Relaxed surfaces of RuSeTe (P213)

Miller indices refer to the conventional cell with roughly a = 6.2 Å. A slab's termination, or an adsorbate's site, needn't be the most stable one. Unless it was free, the lattice is the bulk crystal's, which may come from another functional.

A (100) slab (8 Ru, 8 Se and 8 Te atoms), relaxed in r2SCAN:
24
Lattice="6.2147 0 0 0 6.2147 0 0 0 25.2836" pbc="T T F"
Te 0.836 5.397 7.2
Se 2.35 2.289 7.305
Ru 3.127 0.098 8.07
Ru 0.134 3.114 8.167
Se 5.479 0.782 8.69
Te 3.913 3.897 8.709
Te 2.333 0.77 10.337
Se 0.77 3.869 10.327
Ru 6.183 6.162 11.04
Ru 3.082 3.138 11.115
Se 3.868 5.448 11.85
Te 5.447 2.324 11.865
Se 2.347 2.341 13.434
Te 0.768 5.432 13.419
Ru 3.133 0.03 14.168
Ru 0.032 3.055 14.244
Te 3.882 3.877 14.946
Se 5.445 0.762 14.957
Te 2.301 0.79 16.574
Se 0.736 3.889 16.594
Ru 6.081 0.006 17.117
Ru 3.087 3.205 17.214
Se 3.864 5.396 17.979
Te 5.379 2.29 18.084

A (110) slab (12 Ru, 12 Se and 12 Te atoms), relaxed in r2SCAN:
36
Lattice="6.2147 0 0 0 8.7889 0 0 0 27.6623" pbc="T T F"
Se 5.97 6.614 7.38
Te 2.407 5.481 8.236
Se 3.948 3.298 8.38
Ru 6.064 4.496 8.424
Ru 0.028 8.628 8.539
Te 3.746 8.778 9.225
Te 0.782 2.206 9.412
Ru 3.149 2.26 10.515
Te 5.372 5.511 10.597
Ru 3.002 6.59 10.559
Se 0.7 7.676 10.594
Se 5.436 2.186 11.604
Se 2.316 4.398 11.649
Ru 6.146 0.007 12.692
Te 2.312 1.095 12.711
Ru 0 4.332 12.738
Se 3.824 7.726 12.708
Te 3.838 4.395 13.812
Te 0.731 6.591 13.85
Ru 3.108 6.655 14.924
Te 5.419 1.102 14.951
Ru 3.038 2.19 14.971
Se 0.716 3.26 14.954
Se 5.423 6.588 16.013
Se 2.329 0.011 16.058
Se 3.807 3.31 17.068
Ru 6.11 4.396 17.104
Te 2.264 5.475 17.066
Ru 0.042 8.726 17.147
Te 3.889 8.78 18.25
Te 0.639 2.208 18.437
Ru 3.135 2.358 19.123
Ru 2.957 6.491 19.238
Se 0.84 7.688 19.283
Te 5.514 5.505 19.427
Se 2.862 4.372 20.283

A (201) slab (16 Ru, 16 Se and 16 Te atoms), relaxed in r2SCAN:
48
Lattice="6.2147 0 0 0 13.8965 0 0 0 24.8588" pbc="T T F"
Te 3.419 1.864 7.129
Te 2.307 12.115 7.119
Ru 6.131 11.092 7.693
Ru 3.382 4.255 7.837
Se 2.204 6.456 7.942
Se 3.89 10.134 7.894
Se 5.637 4.454 8.521
Se 0.764 1.073 8.621
Ru 3.08 0.055 8.961
Ru 0.037 6.839 9.068
Te 0.788 9.364 9.302
Te 5.471 12.898 9.293
Te 3.836 7.282 9.947
Te 2.41 3.802 10.082
Ru 0.034 2.757 10.31
Ru 3.133 9.786 10.311
Se 3.923 1.734 10.692
Se 2.383 12.187 10.692
Se 5.451 10.061 11.343
Se 0.721 6.58 11.387
Ru 0.069 12.467 11.741
Ru 3.057 5.58 11.806
Te 0.802 1.045 12.107
Te 5.434 4.512 12.095
Te 2.326 9.385 12.764
Te 3.909 12.852 12.752
Ru 3.176 1.429 13.118
Ru 6.164 8.316 13.052
Se 2.344 3.835 13.516
Se 3.828 7.316 13.472
Se 5.491 1.709 14.167
Se 0.816 12.163 14.167
Ru 0.025 4.11 14.548
Ru 3.142 11.139 14.549
Te 5.517 10.095 14.776
Te 0.729 6.614 14.911
Te 2.364 0.999 15.566
Te 3.896 4.532 15.557
Ru 3.145 7.057 15.791
Ru 6.188 13.842 15.898
Se 3.871 12.823 16.238
Se 2.529 9.442 16.338
Se 5.312 7.441 16.917
Se 0.783 3.763 16.965
Ru 0.275 9.641 17.021
Ru 3.024 2.805 17.166
Te 5.414 1.782 17.74
Te 0.311 12.032 17.73

A (210) slab (32 Ru, 32 Se and 32 Te atoms), relaxed in r2SCAN with the first 44 atoms held:
96
Lattice="12.4294 0 0 0 13.8965 0 0 0 25.5687" pbc="T T F"
Te 5.444 3.135 11.05
Te 11.659 3.135 11.05
Te 3.878 6.604 11.039
Te 10.093 6.604 11.039
Se 5.459 13.558 11.019
Se 11.673 13.558 11.019
Se 3.863 10.103 11.057
Se 10.078 10.103 11.057
Ru 6.18 11.133 11.348
Ru 12.394 11.133 11.348
Ru 3.072 4.153 11.442
Ru 9.287 4.153 11.442
Se 0.756 5.183 11.733
Se 6.971 5.183 11.733
Te 2.337 12.151 11.739
Te 8.551 12.151 11.739
Se 2.351 1.728 11.77
Se 8.566 1.728 11.77
Te 0.771 8.683 11.75
Te 6.985 8.683 11.75
Ru 0.035 1.342 12.769
Ru 6.25 1.342 12.769
Ru 3.143 8.385 12.8
Ru 9.357 8.385 12.8
Te 3.878 1.045 13.818
Te 10.093 1.045 13.818
Se 3.863 4.544 13.836
Se 10.078 4.544 13.836
Se 5.459 8 13.799
Se 11.673 8 13.799
Te 5.444 11.473 13.829
Te 11.659 11.473 13.829
Ru 6.18 5.574 14.127
Ru 12.394 5.574 14.127
Ru 3.072 12.491 14.221
Ru 9.287 12.491 14.221
Te 0.771 3.124 14.53
Te 6.985 3.124 14.53
Te 2.337 6.593 14.519
Te 8.551 6.593 14.519
Se 2.351 10.066 14.549
Se 8.566 10.066 14.549
Se 0.756 13.521 14.512
Se 6.971 13.521 14.512
Ru 3.281 5.62 7.536
Ru 0.455 12.279 7.538
Te 3.165 12.163 8.04
Te 10.269 12.149 8.137
Te 11.552 8.638 8.178
Te 5.436 8.744 8.226
Se 3.971 1.761 8.292
Se 10.166 1.771 8.32
Se 11.848 5.123 8.265
Se 5.49 5.241 8.252
Ru 12.348 2.842 8.653
Ru 6.161 2.879 8.685
Ru 3.073 9.661 8.809
Ru 9.317 9.758 8.839
Te 7.022 0.412 8.917
Te 8.616 3.825 8.933
Te 0.813 0.392 8.994
Te 2.398 3.764 8.958
Se 2.338 7.252 8.998
Se 8.508 7.395 9.029
Se 6.986 10.754 8.985
Se 0.752 10.55 9.095
Ru 0.024 6.838 9.922
Ru 9.394 0.049 9.972
Ru 3.134 0.078 10.019
Ru 6.243 6.918 9.985
Ru 0.021 9.649 15.542
Ru 9.359 2.824 15.586
Ru 3.151 2.869 15.627
Ru 6.279 9.678 15.599
Se 11.639 2.378 16.543
Se 10.077 13.032 16.476
Se 5.442 2.43 16.554
Te 5.511 5.964 16.6
Te 10.122 9.288 16.558
Se 3.887 12.923 16.594
Ru 12.396 0.03 16.73
Te 11.711 5.899 16.664
Te 3.902 9.374 16.679
Ru 6.242 -0.001 16.769
Ru 3.006 6.853 16.885
Ru 9.235 6.872 16.904
Se 0.835 7.972 17.237
Te 2.32 0.996 17.345
Se 8.617 4.514 17.341
Se 2.742 4.553 17.333
Se 7.049 7.966 17.327
Te 8.482 1.091 17.395
Te 7.135 11.48 17.409
Te 0.026 11.431 17.542
Ru 6.387 4.091 18.015
Ru 9.752 11.302 18.02
